Relaxed structures from a DFT study of these cases:
- MoO2Br2 adsorbed on bare Mo(110)
- the reaction MoO2Br2 → MoBr* + O* + O* + Br* (in which further bonds part too) on bare Mo(110)
- the reaction MoO2Br2 → MoOBr2* + O* on bare Mo(110)

They can include metastable forms and reference structures, such as a clean host or a free molecule. Learned potentials proposed many of the starting structures, and made any amorphous part.

A slab (Br2Mo65O2), relaxed in r2SCAN+rVV10 with the first 32 atoms held:
69
Lattice="10.8912 0 0 -3.6304 10.2683 0 0 0 25" pbc="T T F"
Mo 0.908 1.284 6
Mo 3.63 1.284 6
Mo 6.353 1.284 6
Mo 9.076 1.284 6
Mo 0 3.851 6
Mo 2.723 3.851 6
Mo 5.446 3.851 6
Mo 8.168 3.851 6
Mo -0.908 6.418 6
Mo 1.815 6.418 6
Mo 4.538 6.418 6
Mo 7.261 6.418 6
Mo -1.815 8.985 6
Mo 0.908 8.985 6
Mo 3.63 8.985 6
Mo 6.353 8.985 6
Mo 0 0 8.223
Mo 2.723 0 8.223
Mo 5.446 0 8.223
Mo 8.168 0 8.223
Mo -0.908 2.567 8.223
Mo 1.815 2.567 8.223
Mo 4.538 2.567 8.223
Mo 7.261 2.567 8.223
Mo -1.815 5.134 8.223
Mo 0.908 5.134 8.223
Mo 3.63 5.134 8.223
Mo 6.353 5.134 8.223
Mo -2.723 7.701 8.223
Mo 0 7.701 8.223
Mo 2.723 7.701 8.223
Mo 5.446 7.701 8.223
Mo 9.07 1.285 10.435
Mo 5.413 3.811 10.423
Mo 8.189 3.843 10.425
Mo -0.005 3.865 10.443
Mo 0.905 8.985 10.443
Mo 6.377 8.998 10.441
Mo 0.911 1.289 10.469
Mo 3.629 1.264 10.462
Mo 6.344 1.274 10.453
Mo 2.712 3.841 10.452
Mo -0.902 6.436 10.453
Mo 1.833 6.413 10.481
Mo 4.55 6.409 10.478
Mo 7.278 6.448 10.453
Mo -1.797 8.987 10.458
Mo 3.63 8.972 10.465
Mo 6.395 5.016 12.52
Mo -0.006 0.025 12.558
Mo 8.172 0.039 12.582
Mo -0.885 2.546 12.58
Mo 7.324 2.514 12.615
Mo 1.818 2.584 12.56
Mo 4.535 2.561 12.61
Mo -1.762 5.087 12.636
Mo 0.876 5.125 12.59
Mo -0.007 7.692 12.59
Mo -0.904 10.231 12.574
Mo 1.821 10.249 12.594
Mo 3.582 5.133 12.711
Mo 8.117 7.669 12.708
Mo 2.656 7.755 12.651
Mo 5.439 7.832 12.692
O 3.951 6.893 13.985
O 6.808 7.603 14.302
Mo 5.704 5.95 14.498
Br 7.851 4.372 14.974
Br 4.096 3.852 15.059

A slab (Br2Mo65O2), relaxed in r2SCAN+rVV10 with the first 32 atoms held:
69
Lattice="10.8912 0 0 -3.6304 10.2683 0 0 0 25" pbc="T T F"
Mo 0.908 1.284 6
Mo 3.63 1.284 6
Mo 6.353 1.284 6
Mo 9.076 1.284 6
Mo 0 3.851 6
Mo 2.723 3.851 6
Mo 5.446 3.851 6
Mo 8.168 3.851 6
Mo -0.908 6.418 6
Mo 1.815 6.418 6
Mo 4.538 6.418 6
Mo 7.261 6.418 6
Mo -1.815 8.985 6
Mo 0.908 8.985 6
Mo 3.63 8.985 6
Mo 6.353 8.985 6
Mo 0 0 8.223
Mo 2.723 0 8.223
Mo 5.446 0 8.223
Mo 8.168 0 8.223
Mo -0.908 2.567 8.223
Mo 1.815 2.567 8.223
Mo 4.538 2.567 8.223
Mo 7.261 2.567 8.223
Mo -1.815 5.134 8.223
Mo 0.908 5.134 8.223
Mo 3.63 5.134 8.223
Mo 6.353 5.134 8.223
Mo -2.723 7.701 8.223
Mo 0 7.701 8.223
Mo 2.723 7.701 8.223
Mo 5.446 7.701 8.223
Mo 8.149 3.85 10.435
Mo -0.022 3.858 10.435
Mo 2.758 3.876 10.435
Mo -0.923 6.422 10.447
Mo 1.83 6.413 10.447
Mo -1.85 8.959 10.434
Mo 0.93 8.977 10.435
Mo 3.65 8.985 10.434
Mo 0.906 1.272 10.458
Mo 3.633 1.295 10.457
Mo 6.335 1.294 10.477
Mo 9.094 1.273 10.477
Mo 5.439 3.86 10.469
Mo 4.546 6.434 10.465
Mo 7.252 6.401 10.465
Mo 6.36 8.975 10.469
Mo 8.157 0.003 12.589
Mo 1.694 2.644 12.57
Mo 7.272 2.563 12.59
Mo 9.883 2.634 12.648
Mo 3.585 5.099 12.634
Mo 6.353 5.107 12.57
Mo 9.076 5.13 12.594
Mo 0.864 5.181 12.572
Mo -2.677 7.736 12.634
Mo 0.043 7.655 12.571
Mo 2.723 7.705 12.594
Mo 5.446 7.728 12.571
Mo -0.788 10.193 12.569
Mo 1.915 10.202 12.648
Mo 0.024 0.01 12.744
Mo 4.514 2.557 12.744
O 4.253 0.756 13.996
O 0.283 1.811 13.997
Mo 2.267 1.283 14.471
Br 3.746 3.623 15.052
Br -2.838 9.214 15.054

A slab (Br2Mo65O2), relaxed in r2SCAN+rVV10 with the first 32 atoms held:
69
Lattice="10.8912 0 0 -3.6304 10.2683 0 0 0 25" pbc="T T F"
Mo 0.908 1.284 6
Mo 3.63 1.284 6
Mo 6.353 1.284 6
Mo 9.076 1.284 6
Mo 0 3.851 6
Mo 2.723 3.851 6
Mo 5.446 3.851 6
Mo 8.168 3.851 6
Mo -0.908 6.418 6
Mo 1.815 6.418 6
Mo 4.538 6.418 6
Mo 7.261 6.418 6
Mo -1.815 8.985 6
Mo 0.908 8.985 6
Mo 3.63 8.985 6
Mo 6.353 8.985 6
Mo 0 0 8.223
Mo 2.723 0 8.223
Mo 5.446 0 8.223
Mo 8.168 0 8.223
Mo -0.908 2.567 8.223
Mo 1.815 2.567 8.223
Mo 4.538 2.567 8.223
Mo 7.261 2.567 8.223
Mo -1.815 5.134 8.223
Mo 0.908 5.134 8.223
Mo 3.63 5.134 8.223
Mo 6.353 5.134 8.223
Mo -2.723 7.701 8.223
Mo 0 7.701 8.223
Mo 2.723 7.701 8.223
Mo 5.446 7.701 8.223
Mo 6.36 1.312 10.437
Mo 0.003 3.832 10.441
Mo 5.434 3.869 10.448
Mo -0.933 6.376 10.41
Mo 7.248 6.408 10.438
Mo -1.813 8.968 10.439
Mo 0.909 1.277 10.459
Mo 3.653 1.297 10.465
Mo 9.089 1.265 10.471
Mo 8.162 3.846 10.468
Mo 2.722 3.856 10.47
Mo 1.812 6.414 10.463
Mo 4.53 6.423 10.454
Mo 0.905 8.999 10.458
Mo 3.631 8.981 10.467
Mo 6.366 8.978 10.459
Mo 9.058 5.132 12.538
Mo 0.013 0.036 12.642
Mo 5.507 0.023 12.625
Mo 8.206 0.008 12.597
Mo -0.9 2.561 12.596
Mo 7.246 2.57 12.555
Mo 1.731 2.661 12.58
Mo 3.635 5.129 12.583
Mo 6.322 5.129 12.591
Mo -0.039 7.616 12.552
Mo 5.469 7.692 12.566
Mo 8.158 7.709 12.608
Mo 2.699 0.051 12.666
Mo 4.522 2.527 12.692
Mo 0.941 5.134 12.674
Mo 2.793 7.741 12.711
O 4.168 0.863 14.004
O 2.519 9.074 14.243
Mo 0.528 9.035 14.439
Br -2.245 9.28 14.893
Br 0.43 6.432 15.064

A slab (Br2Mo65O2), relaxed in r2SCAN+rVV10 with the first 32 atoms held:
69
Lattice="10.8912 0 0 -3.6304 10.2683 0 0 0 25" pbc="T T F"
Mo 0.908 1.284 6
Mo 3.63 1.284 6
Mo 6.353 1.284 6
Mo 9.076 1.284 6
Mo 0 3.851 6
Mo 2.723 3.851 6
Mo 5.446 3.851 6
Mo 8.168 3.851 6
Mo -0.908 6.418 6
Mo 1.815 6.418 6
Mo 4.538 6.418 6
Mo 7.261 6.418 6
Mo -1.815 8.985 6
Mo 0.908 8.985 6
Mo 3.63 8.985 6
Mo 6.353 8.985 6
Mo 0 0 8.223
Mo 2.723 0 8.223
Mo 5.446 0 8.223
Mo 8.168 0 8.223
Mo -0.908 2.567 8.223
Mo 1.815 2.567 8.223
Mo 4.538 2.567 8.223
Mo 7.261 2.567 8.223
Mo -1.815 5.134 8.223
Mo 0.908 5.134 8.223
Mo 3.63 5.134 8.223
Mo 6.353 5.134 8.223
Mo -2.723 7.701 8.223
Mo 0 7.701 8.223
Mo 2.723 7.701 8.223
Mo 5.446 7.701 8.223
Mo 9.065 1.273 10.439
Mo 2.74 3.839 10.44
Mo 5.448 3.846 10.445
Mo 7.256 6.414 10.438
Mo 1.83 6.458 10.42
Mo 0.887 1.298 10.47
Mo 3.624 1.285 10.457
Mo 6.344 1.285 10.456
Mo 0.005 3.836 10.458
Mo 8.182 3.835 10.465
Mo -0.914 6.428 10.468
Mo 4.531 6.421 10.464
Mo -1.809 8.989 10.461
Mo 0.907 8.985 10.458
Mo 3.631 9.007 10.454
Mo 6.352 8.987 10.458
Mo 0.972 5.118 12.505
Mo 8.138 0.006 12.572
Mo 10.866 0.018 12.583
Mo 4.53 2.563 12.582
Mo 7.242 2.572 12.578
Mo 3.697 5.12 12.589
Mo 6.389 5.147 12.583
Mo 9.017 5.227 12.629
Mo 2.68 7.71 12.621
Mo 5.461 7.711 12.572
Mo 8.111 7.734 12.583
Mo -0.9 10.226 12.58
Mo 1.799 10.228 12.594
Mo 1.826 2.565 12.73
Mo -0.069 7.687 12.672
Mo 9.965 2.531 12.76
O -0.353 5.82 14.022
Mo 0.312 3.988 14.638
O 9.785 2.855 14.749
Br 2.719 6.135 14.847
Br 2.218 2.482 15.368

A slab (Br2Mo65O2), relaxed in r2SCAN+rVV10 with the first 32 atoms held:
69
Lattice="10.8912 0 0 -3.6304 10.2683 0 0 0 25" pbc="T T F"
Mo 0.908 1.284 6
Mo 3.63 1.284 6
Mo 6.353 1.284 6
Mo 9.076 1.284 6
Mo 0 3.851 6
Mo 2.723 3.851 6
Mo 5.446 3.851 6
Mo 8.168 3.851 6
Mo -0.908 6.418 6
Mo 1.815 6.418 6
Mo 4.538 6.418 6
Mo 7.261 6.418 6
Mo -1.815 8.985 6
Mo 0.908 8.985 6
Mo 3.63 8.985 6
Mo 6.353 8.985 6
Mo 0 0 8.223
Mo 2.723 0 8.223
Mo 5.446 0 8.223
Mo 8.168 0 8.223
Mo -0.908 2.567 8.223
Mo 1.815 2.567 8.223
Mo 4.538 2.567 8.223
Mo 7.261 2.567 8.223
Mo -1.815 5.134 8.223
Mo 0.908 5.134 8.223
Mo 3.63 5.134 8.223
Mo 6.353 5.134 8.223
Mo -2.723 7.701 8.223
Mo 0 7.701 8.223
Mo 2.723 7.701 8.223
Mo 5.446 7.701 8.223
Mo 0.896 1.253 10.435
Mo 1.814 6.431 10.433
Mo 4.582 6.437 10.417
Mo 7.281 6.412 10.441
Mo -1.826 8.973 10.446
Mo 6.361 8.968 10.447
Mo 3.624 1.281 10.461
Mo 6.347 1.288 10.456
Mo 9.087 1.273 10.455
Mo 0.004 3.846 10.48
Mo 2.718 3.86 10.453
Mo 5.441 3.871 10.466
Mo 8.168 3.86 10.458
Mo -0.897 6.406 10.465
Mo 0.898 8.992 10.457
Mo 3.623 8.991 10.45
Mo 5.455 7.698 12.534
Mo 2.754 0.003 12.615
Mo 8.158 0 12.572
Mo 7.336 2.509 12.56
Mo 1.833 2.564 12.631
Mo 9.94 2.587 12.619
Mo 9.005 5.125 12.594
Mo 3.603 5.234 12.562
Mo 0.004 7.674 12.57
Mo 2.71 7.715 12.576
Mo 8.155 7.673 12.594
Mo -3.56 10.246 12.602
Mo 1.875 10.244 12.629
Mo 4.569 2.529 12.707
Mo 6.313 5.063 12.697
Mo 0.828 5.183 12.833
O 4.828 4.239 14.01
Mo 2.8 4.08 14.488
Br 0.206 1.567 14.739
Br 4.258 0.716 14.816
O 1.144 4.867 14.759

A slab (Br2Mo65O2), relaxed in r2SCAN+rVV10 with the first 32 atoms held:
69
Lattice="10.8912 0 0 -3.6304 10.2683 0 0 0 25" pbc="T T F"
Mo 0.908 1.284 6
Mo 3.63 1.284 6
Mo 6.353 1.284 6
Mo 9.076 1.284 6
Mo 0 3.851 6
Mo 2.723 3.851 6
Mo 5.446 3.851 6
Mo 8.168 3.851 6
Mo -0.908 6.418 6
Mo 1.815 6.418 6
Mo 4.538 6.418 6
Mo 7.261 6.418 6
Mo -1.815 8.985 6
Mo 0.908 8.985 6
Mo 3.63 8.985 6
Mo 6.353 8.985 6
Mo 0 0 8.223
Mo 2.723 0 8.223
Mo 5.446 0 8.223
Mo 8.168 0 8.223
Mo -0.908 2.567 8.223
Mo 1.815 2.567 8.223
Mo 4.538 2.567 8.223
Mo 7.261 2.567 8.223
Mo -1.815 5.134 8.223
Mo 0.908 5.134 8.223
Mo 3.63 5.134 8.223
Mo 6.353 5.134 8.223
Mo -2.723 7.701 8.223
Mo 0 7.701 8.223
Mo 2.723 7.701 8.223
Mo 5.446 7.701 8.223
Mo 2.739 3.839 10.434
Mo 8.156 3.835 10.442
Mo 0.918 9.001 10.442
Mo 6.354 8.984 10.449
Mo 0.901 1.286 10.455
Mo 3.621 1.292 10.451
Mo 6.352 1.284 10.459
Mo 9.065 1.273 10.451
Mo -0.024 3.84 10.458
Mo 5.435 3.856 10.451
Mo -0.892 6.406 10.45
Mo 1.816 6.443 10.458
Mo 4.533 6.423 10.455
Mo 7.276 6.404 10.458
Mo -1.797 8.975 10.457
Mo 3.636 8.999 10.451
Mo 2.709 0.028 12.58
Mo 5.446 -0.001 12.571
Mo 8.154 0.01 12.578
Mo 1.85 2.528 12.634
Mo 4.52 2.579 12.593
Mo 7.261 2.566 12.571
Mo 9.972 2.566 12.616
Mo 0.945 5.106 12.551
Mo 3.678 5.113 12.635
Mo 6.322 5.138 12.581
Mo 2.719 7.712 12.617
Mo 5.451 7.705 12.567
Mo 8.134 7.726 12.552
Mo 7.26 10.262 12.567
Mo 8.998 5.136 12.741
Mo -0.028 7.774 12.74
O -1.833 5.221 14.746
Mo -0.119 5.86 14.7
O -0.091 7.688 14.745
Br 0.547 3.096 14.92
Br 2.709 6.155 14.921

A slab (Br2Mo65O2), relaxed in r2SCAN+rVV10 with the first 32 atoms held:
69
Lattice="10.8912 0 0 -3.6304 10.2683 0 0 0 25" pbc="T T F"
Mo 0.908 1.284 6
Mo 3.63 1.284 6
Mo 6.353 1.284 6
Mo 9.076 1.284 6
Mo 0 3.851 6
Mo 2.723 3.851 6
Mo 5.446 3.851 6
Mo 8.168 3.851 6
Mo -0.908 6.418 6
Mo 1.815 6.418 6
Mo 4.538 6.418 6
Mo 7.261 6.418 6
Mo -1.815 8.985 6
Mo 0.908 8.985 6
Mo 3.63 8.985 6
Mo 6.353 8.985 6
Mo 0 0 8.223
Mo 2.723 0 8.223
Mo 5.446 0 8.223
Mo 8.168 0 8.223
Mo -0.908 2.567 8.223
Mo 1.815 2.567 8.223
Mo 4.538 2.567 8.223
Mo 7.261 2.567 8.223
Mo -1.815 5.134 8.223
Mo 0.908 5.134 8.223
Mo 3.63 5.134 8.223
Mo 6.353 5.134 8.223
Mo -2.723 7.701 8.223
Mo 0 7.701 8.223
Mo 2.723 7.701 8.223
Mo 5.446 7.701 8.223
Mo 0.884 1.259 10.423
Mo 9.077 1.258 10.419
Mo 2.718 3.855 10.439
Mo 5.466 3.861 10.44
Mo 4.549 6.444 10.431
Mo 7.261 6.432 10.43
Mo -1.822 8.982 10.438
Mo 3.617 1.289 10.463
Mo 6.342 1.281 10.478
Mo -0.009 3.845 10.456
Mo 8.175 3.851 10.468
Mo -0.907 6.42 10.466
Mo 1.823 6.432 10.473
Mo 0.903 8.998 10.484
Mo 3.613 8.994 10.459
Mo 6.345 8.983 10.459
Mo -0.008 0.047 12.553
Mo 7.339 2.487 12.586
Mo -0.905 2.564 12.641
Mo 1.809 2.583 12.577
Mo 3.653 5.139 12.572
Mo 9.026 5.218 12.588
Mo 5.449 7.664 12.552
Mo 8.144 7.709 12.596
Mo -0.101 7.784 12.577
Mo 1.863 10.2 12.607
Mo 4.519 10.244 12.597
Mo 2.727 0.055 12.659
Mo 6.322 5.108 12.659
Mo 0.831 5.182 12.72
Mo 2.653 7.649 12.703
Mo 4.56 2.631 12.756
O 6.121 3.461 13.84
O 2.334 5.895 14.007
Mo 2.75 3.845 14.414
Br -0.804 4.24 14.788
Br 3.56 1.383 15.03

A slab (Br2Mo65O2), relaxed in r2SCAN+rVV10 with the first 32 atoms held:
69
Lattice="10.8912 0 0 -3.6304 10.2683 0 0 0 25" pbc="T T F"
Mo 0.908 1.284 6
Mo 3.63 1.284 6
Mo 6.353 1.284 6
Mo 9.076 1.284 6
Mo 0 3.851 6
Mo 2.723 3.851 6
Mo 5.446 3.851 6
Mo 8.168 3.851 6
Mo -0.908 6.418 6
Mo 1.815 6.418 6
Mo 4.538 6.418 6
Mo 7.261 6.418 6
Mo -1.815 8.985 6
Mo 0.908 8.985 6
Mo 3.63 8.985 6
Mo 6.353 8.985 6
Mo 0 0 8.223
Mo 2.723 0 8.223
Mo 5.446 0 8.223
Mo 8.168 0 8.223
Mo -0.908 2.567 8.223
Mo 1.815 2.567 8.223
Mo 4.538 2.567 8.223
Mo 7.261 2.567 8.223
Mo -1.815 5.134 8.223
Mo 0.908 5.134 8.223
Mo 3.63 5.134 8.223
Mo 6.353 5.134 8.223
Mo -2.723 7.701 8.223
Mo 0 7.701 8.223
Mo 2.723 7.701 8.223
Mo 5.446 7.701 8.223
Mo 0.942 1.305 10.439
Mo 3.643 1.289 10.441
Mo 9.082 1.272 10.444
Mo 8.159 3.831 10.448
Mo -0.014 3.854 10.444
Mo -0.889 6.407 10.432
Mo 1.811 6.415 10.43
Mo 4.51 6.405 10.449
Mo 6.367 8.99 10.431
Mo 6.366 1.27 10.476
Mo 5.45 3.841 10.463
Mo 2.723 3.858 10.477
Mo 7.255 6.39 10.452
Mo -1.804 9.006 10.464
Mo 0.917 8.998 10.472
Mo 3.638 8.981 10.487
Mo 1.814 2.6 12.546
Mo 5.37 0.058 12.637
Mo 10.852 0.071 12.615
Mo 4.538 2.521 12.58
Mo 7.266 2.55 12.578
Mo 9.949 2.582 12.591
Mo -1.75 5.075 12.617
Mo 0.953 5.12 12.589
Mo 6.367 5.099 12.619
Mo 3.617 5.175 12.556
Mo -2.674 7.615 12.568
Mo 0.046 7.649 12.6
Mo 5.515 7.686 12.621
Mo 2.716 7.731 12.676
Mo -0.951 10.219 12.722
Mo 4.566 10.225 12.744
O 3.057 9.355 13.839
O -2.361 10.078 14.231
Mo 7.086 8.681 14.454
Br -1.379 6.777 14.772
Br 5.618 6.486 15.018

A slab (Br2Mo65O2), relaxed in r2SCAN+rVV10 with the first 32 atoms held:
69
Lattice="10.8912 0 0 -3.6304 10.2683 0 0 0 25" pbc="T T F"
Mo 0.908 1.284 6
Mo 3.63 1.284 6
Mo 6.353 1.284 6
Mo 9.076 1.284 6
Mo 0 3.851 6
Mo 2.723 3.851 6
Mo 5.446 3.851 6
Mo 8.168 3.851 6
Mo -0.908 6.418 6
Mo 1.815 6.418 6
Mo 4.538 6.418 6
Mo 7.261 6.418 6
Mo -1.815 8.985 6
Mo 0.908 8.985 6
Mo 3.63 8.985 6
Mo 6.353 8.985 6
Mo 0 0 8.223
Mo 2.723 0 8.223
Mo 5.446 0 8.223
Mo 8.168 0 8.223
Mo -0.908 2.567 8.223
Mo 1.815 2.567 8.223
Mo 4.538 2.567 8.223
Mo 7.261 2.567 8.223
Mo -1.815 5.134 8.223
Mo 0.908 5.134 8.223
Mo 3.63 5.134 8.223
Mo 6.353 5.134 8.223
Mo -2.723 7.701 8.223
Mo 0 7.701 8.223
Mo 2.723 7.701 8.223
Mo 5.446 7.701 8.223
Mo 0.923 1.323 10.412
Mo 9.059 1.293 10.43
Mo 8.148 3.842 10.426
Mo 7.239 6.395 10.415
Mo -1.798 9.009 10.446
Mo 0.927 8.979 10.449
Mo 3.617 1.288 10.456
Mo 6.349 1.275 10.459
Mo 5.434 3.84 10.456
Mo -0.003 3.857 10.478
Mo 2.725 3.862 10.458
Mo -0.889 6.411 10.462
Mo 1.813 6.408 10.462
Mo 4.523 6.416 10.468
Mo 3.644 8.97 10.495
Mo 6.348 8.973 10.452
Mo 5.369 0.043 12.631
Mo 10.774 0.137 12.564
Mo 4.538 2.548 12.571
Mo 7.237 2.567 12.584
Mo 9.876 2.634 12.574
Mo 1.008 5.049 12.639
Mo 3.624 5.155 12.594
Mo 6.375 5.163 12.561
Mo -2.706 7.679 12.572
Mo 2.762 7.713 12.649
Mo -0.842 10.159 12.647
Mo 8.128 0.059 12.678
Mo 1.752 2.512 12.667
Mo -1.807 5.131 12.653
Mo -0.022 7.697 12.652
Mo 5.604 7.67 12.783
O 3.109 9.336 13.807
O 1.445 0.651 13.964
Mo -3.155 9.085 14.461
Br -0.263 5.944 14.74
Br 5.813 7.784 15.468
